Relaxed structures from a DFT study of an adlayer of atomic B on Ir(211)

They can include metastable forms and reference structures, such as a clean host or a free molecule. Learned potentials proposed many of the starting structures, and made any amorphous part.

A slab (B8Ir72), relaxed in rev-vdW-DF2 with the first 36 atoms held:
80
Lattice="10.5678 0 0 -2.1136 10.3543 0 0 0 25" pbc="T T F"
Ir 9.511 0.863 6
Ir 7.397 2.589 6
Ir 5.284 4.314 6
Ir 3.17 6.04 6
Ir 1.057 7.766 6
Ir -1.057 9.492 6
Ir 3.523 0 6.788
Ir 1.409 1.726 6.788
Ir -0.705 3.451 6.788
Ir 7.75 5.177 6.788
Ir 5.636 6.903 6.788
Ir 3.523 8.629 6.788
Ir 5.988 0.863 7.575
Ir 3.875 2.589 7.575
Ir 1.761 4.314 7.575
Ir -0.352 6.04 7.575
Ir 8.102 7.766 7.575
Ir 5.988 9.492 7.575
Ir 0 0 8.363
Ir 8.454 1.726 8.363
Ir 6.341 3.451 8.363
Ir 4.227 5.177 8.363
Ir 2.114 6.903 8.363
Ir 0 8.629 8.363
Ir 2.466 0.863 9.151
Ir 0.352 2.589 9.151
Ir 8.806 4.314 9.151
Ir 6.693 6.04 9.151
Ir 4.579 7.766 9.151
Ir 2.466 9.492 9.151
Ir 7.045 0 9.938
Ir 4.932 1.726 9.938
Ir 2.818 3.451 9.938
Ir 0.705 5.177 9.938
Ir -1.409 6.903 9.938
Ir 7.045 8.629 9.938
Ir 9.479 0.851 10.662
Ir 7.389 2.582 10.689
Ir 5.274 4.319 10.698
Ir 3.158 6.032 10.696
Ir 1.042 7.753 10.701
Ir -1.081 9.486 10.686
Ir 1.396 1.709 11.474
Ir 9.848 3.432 11.493
Ir 7.73 5.152 11.5
Ir 5.608 6.872 11.491
Ir 3.511 8.611 11.503
Ir 1.396 10.339 11.479
Ir 5.978 0.831 12.242
Ir 3.891 2.564 12.236
Ir 1.74 4.29 12.236
Ir -0.371 6.034 12.223
Ir 8.1 7.76 12.242
Ir 6.003 9.497 12.262
Ir -0.038 8.58 13.042
Ir 10.531 0.019 13.06
Ir 8.492 1.752 13.128
Ir 2.119 6.949 13.117
Ir 6.397 3.527 13.204
Ir 4.235 5.226 13.218
Ir 0.309 2.582 13.815
Ir 8.862 4.364 13.848
Ir 4.663 7.784 13.828
Ir 2.433 0.838 13.929
Ir 6.796 6.113 13.877
Ir 2.424 9.42 14.08
B 2.18 5.233 14.248
Ir 4.981 1.676 14.612
B 7.035 1.981 14.554
Ir 2.813 3.318 14.645
B 4.841 3.778 14.577
Ir 7.073 8.645 14.589
Ir 4.936 10.249 14.565
Ir 0.227 6.038 14.837
B -1.232 10.024 14.827
B 8.625 6.329 14.854
B 0.889 4.157 14.999
B 1.113 7.935 14.982
B 0.519 9.55 15.152
Ir -1.113 8.174 15.616

A slab (B8Ir72), relaxed in rev-vdW-DF2 with the first 36 atoms held:
80
Lattice="10.5678 0 0 -2.1136 10.3543 0 0 0 25" pbc="T T F"
Ir 9.511 0.863 6
Ir 7.397 2.589 6
Ir 5.284 4.314 6
Ir 3.17 6.04 6
Ir 1.057 7.766 6
Ir -1.057 9.492 6
Ir 3.523 0 6.788
Ir 1.409 1.726 6.788
Ir -0.705 3.451 6.788
Ir 7.75 5.177 6.788
Ir 5.636 6.903 6.788
Ir 3.523 8.629 6.788
Ir 5.988 0.863 7.575
Ir 3.875 2.589 7.575
Ir 1.761 4.314 7.575
Ir -0.352 6.04 7.575
Ir 8.102 7.766 7.575
Ir 5.988 9.492 7.575
Ir 0 0 8.363
Ir 8.454 1.726 8.363
Ir 6.341 3.451 8.363
Ir 4.227 5.177 8.363
Ir 2.114 6.903 8.363
Ir 0 8.629 8.363
Ir 2.466 0.863 9.151
Ir 0.352 2.589 9.151
Ir 8.806 4.314 9.151
Ir 6.693 6.04 9.151
Ir 4.579 7.766 9.151
Ir 2.466 9.492 9.151
Ir 7.045 0 9.938
Ir 4.932 1.726 9.938
Ir 2.818 3.451 9.938
Ir 0.705 5.177 9.938
Ir -1.409 6.903 9.938
Ir 7.045 8.629 9.938
Ir 9.504 0.872 10.709
Ir 7.375 2.576 10.685
Ir 5.273 4.305 10.696
Ir 3.16 6.028 10.69
Ir 1.044 7.75 10.701
Ir -1.08 9.477 10.709
Ir 1.388 1.723 11.49
Ir 9.865 3.436 11.484
Ir 7.731 5.153 11.479
Ir 5.628 6.893 11.475
Ir 3.517 8.6 11.472
Ir 1.379 10.319 11.479
Ir 3.86 2.591 12.227
Ir 1.755 4.304 12.248
Ir 5.987 9.492 12.245
Ir 5.984 0.847 12.263
Ir -0.369 6.023 12.256
Ir 8.084 7.766 12.26
Ir 8.437 1.756 13.063
Ir 6.391 3.466 13.141
Ir 4.229 5.209 13.143
Ir 0.005 8.674 13.142
Ir 0.033 0.082 13.19
Ir 2.119 6.869 13.179
Ir 8.803 4.295 13.807
Ir 6.741 6.004 13.793
Ir 4.505 7.692 13.816
Ir 2.457 9.481 13.775
Ir 2.582 0.83 13.87
B 4.865 3.774 14.541
B 0.605 7.08 14.54
Ir 6.994 0.053 14.641
Ir 4.981 1.667 14.567
Ir 2.823 3.409 14.593
Ir 0.615 4.986 14.596
Ir 9.112 6.966 14.614
Ir 7.041 8.621 14.62
B 9.052 0.507 14.747
Ir -0.346 2.21 14.948
B -1.469 9.06 15.069
B 0.97 0.321 15.235
B 1.632 1.876 15.465
B 5.183 8.59 15.463
B 1.142 3.476 15.813

A slab (B8Ir72), relaxed in rev-vdW-DF2 with the first 36 atoms held:
80
Lattice="10.5678 0 0 -2.1136 10.3543 0 0 0 25" pbc="T T F"
Ir 9.511 0.863 6
Ir 7.397 2.589 6
Ir 5.284 4.314 6
Ir 3.17 6.04 6
Ir 1.057 7.766 6
Ir -1.057 9.492 6
Ir 3.523 0 6.788
Ir 1.409 1.726 6.788
Ir -0.705 3.451 6.788
Ir 7.75 5.177 6.788
Ir 5.636 6.903 6.788
Ir 3.523 8.629 6.788
Ir 5.988 0.863 7.575
Ir 3.875 2.589 7.575
Ir 1.761 4.314 7.575
Ir -0.352 6.04 7.575
Ir 8.102 7.766 7.575
Ir 5.988 9.492 7.575
Ir 0 0 8.363
Ir 8.454 1.726 8.363
Ir 6.341 3.451 8.363
Ir 4.227 5.177 8.363
Ir 2.114 6.903 8.363
Ir 0 8.629 8.363
Ir 2.466 0.863 9.151
Ir 0.352 2.589 9.151
Ir 8.806 4.314 9.151
Ir 6.693 6.04 9.151
Ir 4.579 7.766 9.151
Ir 2.466 9.492 9.151
Ir 7.045 0 9.938
Ir 4.932 1.726 9.938
Ir 2.818 3.451 9.938
Ir 0.705 5.177 9.938
Ir -1.409 6.903 9.938
Ir 7.045 8.629 9.938
Ir 9.503 0.857 10.679
Ir 7.377 2.569 10.683
Ir 5.268 4.302 10.693
Ir 3.16 6.029 10.691
Ir 1.044 7.747 10.697
Ir -1.066 9.467 10.678
Ir 1.397 1.702 11.508
Ir 9.848 3.434 11.478
Ir 7.725 5.147 11.484
Ir 5.629 6.9 11.482
Ir 3.508 8.618 11.49
Ir 1.393 10.323 11.487
Ir 5.972 0.842 12.245
Ir 1.772 4.327 12.243
Ir -0.351 6.025 12.244
Ir 8.086 7.748 12.248
Ir 5.978 9.483 12.23
Ir 3.849 2.569 12.25
Ir 0.039 0.011 13.108
Ir 4.244 5.226 13.12
Ir 8.472 1.797 13.15
Ir 6.396 3.516 13.179
Ir 2.145 6.912 13.153
Ir 0.055 8.687 13.171
Ir 8.833 4.373 13.82
Ir 6.722 6.055 13.812
Ir 2.463 9.527 13.82
Ir 0.316 2.57 13.903
Ir 4.531 7.702 13.857
Ir 2.448 0.833 14.03
B 9.024 0.258 14.396
Ir 4.946 1.726 14.626
B 6.965 2.088 14.606
Ir 2.84 3.455 14.595
B 4.851 3.869 14.562
Ir 0.678 5.137 14.636
Ir -1.392 6.909 14.622
B 0.697 7.218 14.589
B -1.411 9.016 14.621
Ir 7.072 8.574 14.721
Ir 4.885 10.325 14.72
B 1.616 1.914 15.507
B 5.203 8.472 15.572
B 1.029 3.457 15.73

A slab (B12Ir72), relaxed in rev-vdW-DF2 with the first 36 atoms held:
84
Lattice="10.5678 0 0 -2.1136 10.3543 0 0 0 25" pbc="T T F"
Ir 9.511 0.863 6
Ir 7.397 2.589 6
Ir 5.284 4.314 6
Ir 3.17 6.04 6
Ir 1.057 7.766 6
Ir -1.057 9.492 6
Ir 3.523 0 6.788
Ir 1.409 1.726 6.788
Ir -0.705 3.451 6.788
Ir 7.75 5.177 6.788
Ir 5.636 6.903 6.788
Ir 3.523 8.629 6.788
Ir 5.988 0.863 7.575
Ir 3.875 2.589 7.575
Ir 1.761 4.314 7.575
Ir -0.352 6.04 7.575
Ir 8.102 7.766 7.575
Ir 5.988 9.492 7.575
Ir 0 0 8.363
Ir 8.454 1.726 8.363
Ir 6.341 3.451 8.363
Ir 4.227 5.177 8.363
Ir 2.114 6.903 8.363
Ir 0 8.629 8.363
Ir 2.466 0.863 9.151
Ir 0.352 2.589 9.151
Ir 8.806 4.314 9.151
Ir 6.693 6.04 9.151
Ir 4.579 7.766 9.151
Ir 2.466 9.492 9.151
Ir 7.045 0 9.938
Ir 4.932 1.726 9.938
Ir 2.818 3.451 9.938
Ir 0.705 5.177 9.938
Ir -1.409 6.903 9.938
Ir 7.045 8.629 9.938
Ir 9.496 0.843 10.701
Ir 7.388 2.58 10.671
Ir 5.279 4.306 10.68
Ir 3.163 6.021 10.699
Ir 1.057 7.761 10.691
Ir -1.066 9.484 10.688
Ir 1.391 1.716 11.48
Ir 9.835 3.457 11.462
Ir 7.746 5.167 11.48
Ir 5.636 6.865 11.505
Ir 3.535 8.615 11.511
Ir 1.388 10.328 11.528
Ir 3.837 2.525 12.227
Ir 1.748 4.283 12.246
Ir 5.967 9.456 12.246
Ir 5.913 0.818 12.265
Ir -0.346 6.053 12.251
Ir 8.106 7.748 12.26
Ir 0.072 0.015 13.088
Ir 8.421 1.791 13.103
Ir 2.155 6.929 13.071
Ir 0.016 8.652 13.114
Ir 6.379 3.489 13.153
Ir 4.297 5.155 13.186
Ir 0.293 2.603 13.775
Ir 6.739 6.036 13.8
Ir 8.769 4.292 13.889
Ir 4.604 7.701 13.895
B 8.882 0.16 14.205
B 4.692 2.961 14.22
Ir 4.11 0.885 14.336
B 6.098 1.752 14.253
B 2.77 5.369 14.484
Ir 0.723 5.229 14.649
Ir 2.7 3.309 14.696
Ir -1.379 6.923 14.719
Ir 4.799 10.263 14.719
B 0.71 7.404 14.764
Ir 7.119 8.562 14.752
B -1.313 9.106 14.903
Ir 2.266 8.732 14.993
Ir 1.595 0.67 15.147
B 9.395 5.105 15.718
B 0.892 2.53 15.812
B -0.323 3.674 15.787
B 5.558 8.298 15.894
B 3.998 8.596 15.934
B 0.918 9.876 15.853

A slab (B12Ir72), relaxed in rev-vdW-DF2 with the first 36 atoms held:
84
Lattice="10.5678 0 0 -2.1136 10.3543 0 0 0 25" pbc="T T F"
Ir 9.511 0.863 6
Ir 7.397 2.589 6
Ir 5.284 4.314 6
Ir 3.17 6.04 6
Ir 1.057 7.766 6
Ir -1.057 9.492 6
Ir 3.523 0 6.788
Ir 1.409 1.726 6.788
Ir -0.705 3.451 6.788
Ir 7.75 5.177 6.788
Ir 5.636 6.903 6.788
Ir 3.523 8.629 6.788
Ir 5.988 0.863 7.575
Ir 3.875 2.589 7.575
Ir 1.761 4.314 7.575
Ir -0.352 6.04 7.575
Ir 8.102 7.766 7.575
Ir 5.988 9.492 7.575
Ir 0 0 8.363
Ir 8.454 1.726 8.363
Ir 6.341 3.451 8.363
Ir 4.227 5.177 8.363
Ir 2.114 6.903 8.363
Ir 0 8.629 8.363
Ir 2.466 0.863 9.151
Ir 0.352 2.589 9.151
Ir 8.806 4.314 9.151
Ir 6.693 6.04 9.151
Ir 4.579 7.766 9.151
Ir 2.466 9.492 9.151
Ir 7.045 0 9.938
Ir 4.932 1.726 9.938
Ir 2.818 3.451 9.938
Ir 0.705 5.177 9.938
Ir -1.409 6.903 9.938
Ir 7.045 8.629 9.938
Ir 9.507 0.844 10.696
Ir 7.384 2.574 10.683
Ir 5.281 4.295 10.687
Ir 3.153 6.033 10.687
Ir 1.045 7.75 10.683
Ir -1.074 9.484 10.696
Ir 1.39 1.703 11.43
Ir 9.858 3.453 11.497
Ir 7.741 5.16 11.455
Ir 5.609 6.87 11.536
Ir 3.507 8.617 11.455
Ir 1.412 10.35 11.497
Ir 5.982 0.833 12.261
Ir 3.86 2.572 12.257
Ir 1.748 4.296 12.257
Ir -0.38 6.028 12.262
Ir 8.096 7.739 12.267
Ir 5.963 9.48 12.267
Ir 0.029 0.036 13.145
Ir 8.476 1.764 13.089
Ir 6.387 3.463 13.14
Ir 4.244 5.198 13.142
Ir 2.115 6.95 13.141
Ir 0.033 8.658 13.089
Ir 2.425 0.877 13.86
Ir 0.374 2.552 13.86
Ir 8.79 4.28 13.905
Ir 6.652 6.011 13.872
Ir 4.559 7.72 13.872
Ir 2.435 9.469 13.905
B 8.49 0.167 14.353
B 7 1.237 14.392
B -0.186 7.104 14.39
B -1.534 8.349 14.354
B 4.862 3.699 14.514
B 2.652 5.504 14.515
Ir 7.033 8.613 14.648
Ir 2.829 3.466 14.68
Ir 5.028 1.631 14.754
Ir 0.593 5.252 14.755
B 3.376 0.323 15.491
B -0.358 3.373 15.491
Ir 8.651 6.43 15.513
Ir 4.569 9.762 15.512
B 6.64 6.828 15.871
B 5.362 7.87 15.87
B 9.403 4.648 16.014
B 2.675 10.145 16.015

A slab (B12Ir72), relaxed in rev-vdW-DF2 with the first 36 atoms held:
84
Lattice="10.5678 0 0 -2.1136 10.3543 0 0 0 25" pbc="T T F"
Ir 9.511 0.863 6
Ir 7.397 2.589 6
Ir 5.284 4.314 6
Ir 3.17 6.04 6
Ir 1.057 7.766 6
Ir -1.057 9.492 6
Ir 3.523 0 6.788
Ir 1.409 1.726 6.788
Ir -0.705 3.451 6.788
Ir 7.75 5.177 6.788
Ir 5.636 6.903 6.788
Ir 3.523 8.629 6.788
Ir 5.988 0.863 7.575
Ir 3.875 2.589 7.575
Ir 1.761 4.314 7.575
Ir -0.352 6.04 7.575
Ir 8.102 7.766 7.575
Ir 5.988 9.492 7.575
Ir 0 0 8.363
Ir 8.454 1.726 8.363
Ir 6.341 3.451 8.363
Ir 4.227 5.177 8.363
Ir 2.114 6.903 8.363
Ir 0 8.629 8.363
Ir 2.466 0.863 9.151
Ir 0.352 2.589 9.151
Ir 8.806 4.314 9.151
Ir 6.693 6.04 9.151
Ir 4.579 7.766 9.151
Ir 2.466 9.492 9.151
Ir 7.045 0 9.938
Ir 4.932 1.726 9.938
Ir 2.818 3.451 9.938
Ir 0.705 5.177 9.938
Ir -1.409 6.903 9.938
Ir 7.045 8.629 9.938
Ir 9.505 0.854 10.679
Ir 7.383 2.57 10.675
Ir 5.28 4.298 10.666
Ir 3.162 6.038 10.67
Ir 1.034 7.755 10.677
Ir -1.071 9.479 10.686
Ir 9.862 3.452 11.437
Ir 1.419 1.704 11.493
Ir 7.717 5.164 11.504
Ir 5.629 6.886 11.516
Ir 3.502 8.621 11.507
Ir 1.39 10.332 11.489
Ir 5.975 0.846 12.249
Ir 1.763 4.309 12.238
Ir -0.375 6.029 12.236
Ir 5.957 9.446 12.246
Ir 3.87 2.586 12.278
Ir 8.072 7.726 12.275
Ir 4.29 5.182 13.003
Ir 0.051 0.041 13.132
Ir 8.484 1.802 13.115
Ir 6.371 3.471 13.109
Ir 2.092 6.973 13.073
Ir 0.039 8.743 13.205
Ir 0.34 2.62 13.82
Ir 8.842 4.315 13.813
Ir 2.453 9.559 13.832
Ir 2.462 0.972 14.014
Ir 4.398 7.558 14.133
B 8.813 0.066 14.154
B 6.966 1.964 14.514
B 0.596 7.236 14.527
B -1.586 8.922 14.505
Ir 6.575 5.692 14.571
B 2.945 5.753 14.587
Ir 4.966 1.759 14.652
Ir 3.027 3.611 14.728
Ir 0.79 5.184 14.68
Ir 9.137 6.855 14.712
Ir 6.947 8.444 14.74
B 5.102 4.058 14.794
Ir 4.8 10.165 14.856
B 1.574 2.129 15.479
B 8.271 5.092 15.696
B 5.676 7.011 15.809
B 0.457 3.287 15.915
B -0.859 4.294 15.948
B 5.069 8.517 15.969

A slab (B12Ir72), relaxed in rev-vdW-DF2 with the first 36 atoms held:
84
Lattice="10.5678 0 0 -2.1136 10.3543 0 0 0 25" pbc="T T F"
Ir 9.511 0.863 6
Ir 7.397 2.589 6
Ir 5.284 4.314 6
Ir 3.17 6.04 6
Ir 1.057 7.766 6
Ir -1.057 9.492 6
Ir 3.523 0 6.788
Ir 1.409 1.726 6.788
Ir -0.705 3.451 6.788
Ir 7.75 5.177 6.788
Ir 5.636 6.903 6.788
Ir 3.523 8.629 6.788
Ir 5.988 0.863 7.575
Ir 3.875 2.589 7.575
Ir 1.761 4.314 7.575
Ir -0.352 6.04 7.575
Ir 8.102 7.766 7.575
Ir 5.988 9.492 7.575
Ir 0 0 8.363
Ir 8.454 1.726 8.363
Ir 6.341 3.451 8.363
Ir 4.227 5.177 8.363
Ir 2.114 6.903 8.363
Ir 0 8.629 8.363
Ir 2.466 0.863 9.151
Ir 0.352 2.589 9.151
Ir 8.806 4.314 9.151
Ir 6.693 6.04 9.151
Ir 4.579 7.766 9.151
Ir 2.466 9.492 9.151
Ir 7.045 0 9.938
Ir 4.932 1.726 9.938
Ir 2.818 3.451 9.938
Ir 0.705 5.177 9.938
Ir -1.409 6.903 9.938
Ir 7.045 8.629 9.938
Ir 9.488 0.849 10.666
Ir 7.389 2.581 10.691
Ir 5.277 4.309 10.709
Ir 3.161 6.037 10.685
Ir 1.038 7.748 10.684
Ir -1.055 9.477 10.688
Ir 1.4 1.718 11.502
Ir -0.704 3.448 11.491
Ir 5.632 6.904 11.491
Ir 3.506 8.641 11.464
Ir 1.387 10.346 11.503
Ir 7.716 5.146 11.562
Ir -0.364 6.016 12.232
Ir 5.964 9.474 12.212
Ir 5.956 0.843 12.259
Ir 3.858 2.61 12.251
Ir 1.751 4.324 12.263
Ir 8.07 7.73 12.299
Ir 8.476 1.731 13.046
Ir 8.384 10.349 13.042
Ir 4.257 5.25 13.123
Ir 2.14 6.964 13.124
Ir 0.02 8.608 13.125
Ir 6.401 3.441 13.243
Ir 8.897 4.276 13.834
Ir 2.502 9.474 13.819
Ir 2.386 0.763 13.882
Ir 4.608 7.838 13.851
Ir 6.701 6.076 13.978
Ir 0.24 2.411 14.071
B 8.745 8.697 14.208
B 6.833 1.472 14.283
B 1.955 5.363 14.353
B 4.856 3.822 14.516
B 0.777 6.684 14.639
Ir 2.803 3.525 14.664
Ir -1.238 6.724 14.681
Ir 4.758 1.676 14.774
Ir 5.961 10.131 14.827
B 6.06 -0.001 15.013
B 6.232 7.932 15.117
B 10.088 0.524 15.166
Ir 0.377 4.662 15.437
B 1.038 1.078 15.655
B 2.667 1.679 15.726
B 7.504 6.792 15.685
B 1.289 2.812 15.94
Ir 7.87 8.764 16.043

A slab (B16Ir72), relaxed in rev-vdW-DF2 with the first 36 atoms held:
88
Lattice="10.5678 0 0 -2.1136 10.3543 0 0 0 25" pbc="T T F"
Ir 9.511 0.863 6
Ir 7.397 2.589 6
Ir 5.284 4.314 6
Ir 3.17 6.04 6
Ir 1.057 7.766 6
Ir -1.057 9.492 6
Ir 3.523 0 6.788
Ir 1.409 1.726 6.788
Ir -0.705 3.451 6.788
Ir 7.75 5.177 6.788
Ir 5.636 6.903 6.788
Ir 3.523 8.629 6.788
Ir 5.988 0.863 7.575
Ir 3.875 2.589 7.575
Ir 1.761 4.314 7.575
Ir -0.352 6.04 7.575
Ir 8.102 7.766 7.575
Ir 5.988 9.492 7.575
Ir 0 0 8.363
Ir 8.454 1.726 8.363
Ir 6.341 3.451 8.363
Ir 4.227 5.177 8.363
Ir 2.114 6.903 8.363
Ir 0 8.629 8.363
Ir 2.466 0.863 9.151
Ir 0.352 2.589 9.151
Ir 8.806 4.314 9.151
Ir 6.693 6.04 9.151
Ir 4.579 7.766 9.151
Ir 2.466 9.492 9.151
Ir 7.045 0 9.938
Ir 4.932 1.726 9.938
Ir 2.818 3.451 9.938
Ir 0.705 5.177 9.938
Ir -1.409 6.903 9.938
Ir 7.045 8.629 9.938
Ir 9.499 0.843 10.679
Ir 7.39 2.571 10.681
Ir 5.274 4.307 10.685
Ir 3.155 6.029 10.69
Ir 1.047 7.756 10.679
Ir -1.066 9.477 10.682
Ir 1.406 1.707 11.472
Ir -0.696 3.431 11.472
Ir 7.725 5.184 11.472
Ir 5.646 6.887 11.482
Ir 3.501 8.625 11.483
Ir 1.389 10.341 11.499
Ir -0.381 6.031 12.238
Ir 5.981 0.857 12.278
Ir 3.886 2.588 12.253
Ir 1.751 4.3 12.269
Ir 8.066 7.728 12.291
Ir 5.967 9.468 12.263
Ir 6.383 3.472 13.039
Ir 0.04 0.045 13.132
Ir 8.464 1.761 13.107
Ir 4.308 5.225 13.086
Ir 2.14 6.972 13.157
Ir 0.049 8.684 13.165
Ir 8.813 4.287 13.753
Ir 4.588 7.738 13.831
Ir 2.454 0.868 13.895
Ir 0.337 2.573 13.861
Ir 2.503 9.511 13.935
B 2.703 5.46 14.435
B -1.607 8.861 14.428
B 9.034 0.253 14.473
B 0.554 7.179 14.517
Ir 4.991 1.849 14.631
Ir 7.006 0.12 14.731
Ir 2.93 3.452 14.688
Ir 9.11 6.83 14.714
B 5.034 4.033 14.839
Ir 0.659 5.111 14.759
Ir 6.942 8.546 14.757
Ir 6.453 5.552 14.909
B 7.064 2.273 15.084
B 7.66 3.748 15.623
B 5.532 7.142 15.733
B 1.587 2.161 15.798
B 8.313 5.266 15.845
B 3.103 1.429 15.869
B 9.504 4.048 15.916
B 4.607 8.507 15.904
B 4.293 0.278 16.017
B 0.211 3.04 15.964
B 3.328 9.505 16.072

A slab (B16Ir72), relaxed in rev-vdW-DF2 with the first 36 atoms held:
88
Lattice="10.5678 0 0 -2.1136 10.3543 0 0 0 25" pbc="T T F"
Ir 9.511 0.863 6
Ir 7.397 2.589 6
Ir 5.284 4.314 6
Ir 3.17 6.04 6
Ir 1.057 7.766 6
Ir -1.057 9.492 6
Ir 3.523 0 6.788
Ir 1.409 1.726 6.788
Ir -0.705 3.451 6.788
Ir 7.75 5.177 6.788
Ir 5.636 6.903 6.788
Ir 3.523 8.629 6.788
Ir 5.988 0.863 7.575
Ir 3.875 2.589 7.575
Ir 1.761 4.314 7.575
Ir -0.352 6.04 7.575
Ir 8.102 7.766 7.575
Ir 5.988 9.492 7.575
Ir 0 0 8.363
Ir 8.454 1.726 8.363
Ir 6.341 3.451 8.363
Ir 4.227 5.177 8.363
Ir 2.114 6.903 8.363
Ir 0 8.629 8.363
Ir 2.466 0.863 9.151
Ir 0.352 2.589 9.151
Ir 8.806 4.314 9.151
Ir 6.693 6.04 9.151
Ir 4.579 7.766 9.151
Ir 2.466 9.492 9.151
Ir 7.045 0 9.938
Ir 4.932 1.726 9.938
Ir 2.818 3.451 9.938
Ir 0.705 5.177 9.938
Ir -1.409 6.903 9.938
Ir 7.045 8.629 9.938
Ir 9.508 0.85 10.694
Ir 7.39 2.577 10.69
Ir 5.288 4.305 10.672
Ir 3.163 6.035 10.67
Ir 1.034 7.758 10.658
Ir -1.061 9.494 10.69
Ir 1.427 1.709 11.499
Ir -0.696 3.443 11.47
Ir 7.732 5.173 11.489
Ir 5.632 6.881 11.519
Ir 3.542 8.623 11.479
Ir 1.388 10.347 11.489
Ir 5.973 0.865 12.242
Ir 1.761 4.315 12.244
Ir -0.368 6.029 12.239
Ir 3.876 2.596 12.268
Ir 8.052 7.73 12.297
Ir 5.96 9.459 12.263
Ir 4.309 5.146 13.029
Ir 2.098 6.953 12.974
Ir 8.491 1.75 13.118
Ir 6.395 3.431 13.118
Ir 0.048 8.63 13.12
Ir 0.081 0.068 13.151
Ir 8.857 4.251 13.827
Ir 2.475 9.453 13.805
Ir 0.399 2.598 13.857
Ir 4.417 7.534 14.042
B -1.746 8.706 14.212
B 8.988 0.165 14.378
Ir 2.344 0.739 14.629
Ir 4.814 1.779 14.61
B 2.934 5.832 14.556
Ir 6.944 0.06 14.677
Ir 2.842 3.661 14.726
Ir 0.79 5.415 14.683
Ir 9.045 6.744 14.716
Ir 6.829 8.472 14.743
B 4.968 4 14.82
Ir 6.346 5.619 14.968
B 6.896 2.1 15.085
B 0.371 7.471 15.195
B 0.814 9.081 15.187
B 7.239 3.685 15.286
B 4.057 0.049 15.746
B 1.438 2.193 15.68
B 8.206 5.045 15.836
B 0.635 3.625 15.876
B -0.77 4.634 15.949
B 5.49 7.192 15.906
B 4.601 8.575 16.043
B 3.335 9.611 16.096

A slab (B16Ir72), relaxed in rev-vdW-DF2 with the first 36 atoms held:
88
Lattice="10.5678 0 0 -2.1136 10.3543 0 0 0 25" pbc="T T F"
Ir 9.511 0.863 6
Ir 7.397 2.589 6
Ir 5.284 4.314 6
Ir 3.17 6.04 6
Ir 1.057 7.766 6
Ir -1.057 9.492 6
Ir 3.523 0 6.788
Ir 1.409 1.726 6.788
Ir -0.705 3.451 6.788
Ir 7.75 5.177 6.788
Ir 5.636 6.903 6.788
Ir 3.523 8.629 6.788
Ir 5.988 0.863 7.575
Ir 3.875 2.589 7.575
Ir 1.761 4.314 7.575
Ir -0.352 6.04 7.575
Ir 8.102 7.766 7.575
Ir 5.988 9.492 7.575
Ir 0 0 8.363
Ir 8.454 1.726 8.363
Ir 6.341 3.451 8.363
Ir 4.227 5.177 8.363
Ir 2.114 6.903 8.363
Ir 0 8.629 8.363
Ir 2.466 0.863 9.151
Ir 0.352 2.589 9.151
Ir 8.806 4.314 9.151
Ir 6.693 6.04 9.151
Ir 4.579 7.766 9.151
Ir 2.466 9.492 9.151
Ir 7.045 0 9.938
Ir 4.932 1.726 9.938
Ir 2.818 3.451 9.938
Ir 0.705 5.177 9.938
Ir -1.409 6.903 9.938
Ir 7.045 8.629 9.938
Ir 3.156 6.036 10.642
Ir 9.508 0.841 10.658
Ir 7.402 2.579 10.664
Ir 5.273 4.311 10.664
Ir 1.051 7.754 10.678
Ir -1.067 9.482 10.685
Ir 1.393 1.714 11.504
Ir 9.853 3.465 11.513
Ir 7.732 5.166 11.543
Ir 5.636 6.891 11.491
Ir 3.506 8.63 11.474
Ir 1.399 10.341 11.457
Ir 5.992 0.858 12.251
Ir 3.874 2.582 12.255
Ir 1.766 4.32 12.26
Ir -0.365 6.019 12.267
Ir 8.078 7.745 12.277
Ir 5.975 9.489 12.279
Ir 8.503 1.717 13.01
Ir 4.194 5.196 12.995
Ir 6.331 3.409 13.06
Ir 2.193 6.918 13.083
Ir 0.051 8.713 13.139
Ir -0.008 0.061 13.18
Ir 4.573 7.764 13.836
Ir 2.491 9.518 13.848
Ir 2.518 0.889 13.866
Ir 0.371 2.601 13.858
Ir 8.68 4.097 14.083
Ir 6.5 5.807 14.124
B 0.525 7.069 14.269
B -1.631 8.809 14.347
B 7.297 2.304 14.618
B 5.042 4.134 14.602
Ir 9.066 6.764 14.702
Ir 7.222 0.12 14.752
Ir 5.009 1.801 14.802
Ir 2.906 3.67 14.775
Ir 0.693 5.118 14.795
Ir 6.952 8.524 14.81
B 9.28 0.188 15.326
B 0.025 1.179 15.424
B 2.68 5.735 15.375
B 1.546 1.775 15.618
B 5.379 6.943 15.643
B 3.184 1.818 15.726
B 3.359 8.669 15.679
B 3.243 10.324 15.704
B 3.683 7.046 15.84
B 9.526 4.863 15.876
B 6.989 6.664 16.072
B 8.179 5.613 16.333
